Relaxed structures: Fm-3m Li2Te(111) on P-3m1 CaI2(0001)

1 cell of Li2Te(111) on 1 of CaI2(0001), with [1-10] along [11-20]; the film is strained by −2.5% and −2.5% in the plane and +1.2% along its normal. The learned potential PET-MAD placed the film on the substrate, for up to three pairs of terminations. DFT then relaxed up to 6 Å on each side of the interface, with the rest of the substrate held and the rest of the film rigid, and the same atoms of each slab alone.

The interface (3 Ca, 6 I, 10 Li and 5 Te atoms), relaxed in r2SCAN+rVV10:
24
Lattice="4.4726 0 0 -2.2363 3.8734 0 0 0 50.4" pbc="T T F"
I 2.234 1.289 6.728
Ca 2.233 3.868 8.494
I -0.001 2.583 10.271
I 2.236 1.291 13.735
Ca 0 0 15.514
I 0 2.582 17.294
I 2.231 1.356 20.634
Ca -0.006 0.068 22.392
I -0.006 2.651 24.142
Li -0.017 2.681 27.128
Te 2.221 1.389 27.85
Li -0.015 0.098 28.868
Li 2.22 1.39 30.668
Te -0.015 0.099 31.659
Li -0.014 2.68 32.621
Li -0.014 0.098 34.469
Te -0.014 2.68 35.439
Li 2.222 1.389 36.409
Li -0.014 2.681 38.258
Te 2.222 1.389 39.228
Li -0.014 0.098 40.195
Li 2.229 1.394 42.012
Te -0.009 0.1 43.013
Li -0.007 2.683 43.744

The strained slab of Fm-3m Li2Te(111) alone (10 Li and 5 Te atoms), relaxed in r2SCAN+rVV10:
15
Lattice="4.4726 0 0 -2.2363 3.8734 0 0 0 30.24" pbc="T T F"
Li -0.015 2.683 6.831
Te 2.221 1.392 7.559
Li -0.013 0.102 8.561
Li 2.218 1.394 10.374
Te -0.019 0.101 11.347
Li -0.017 2.685 12.285
Li -0.017 0.103 14.134
Te -0.017 2.685 15.104
Li 2.219 1.394 16.074
Li -0.017 2.685 17.922
Te 2.219 1.394 18.892
Li -0.017 0.102 19.859
Li 2.226 1.398 21.677
Te -0.012 0.104 22.677
Li -0.01 2.687 23.409
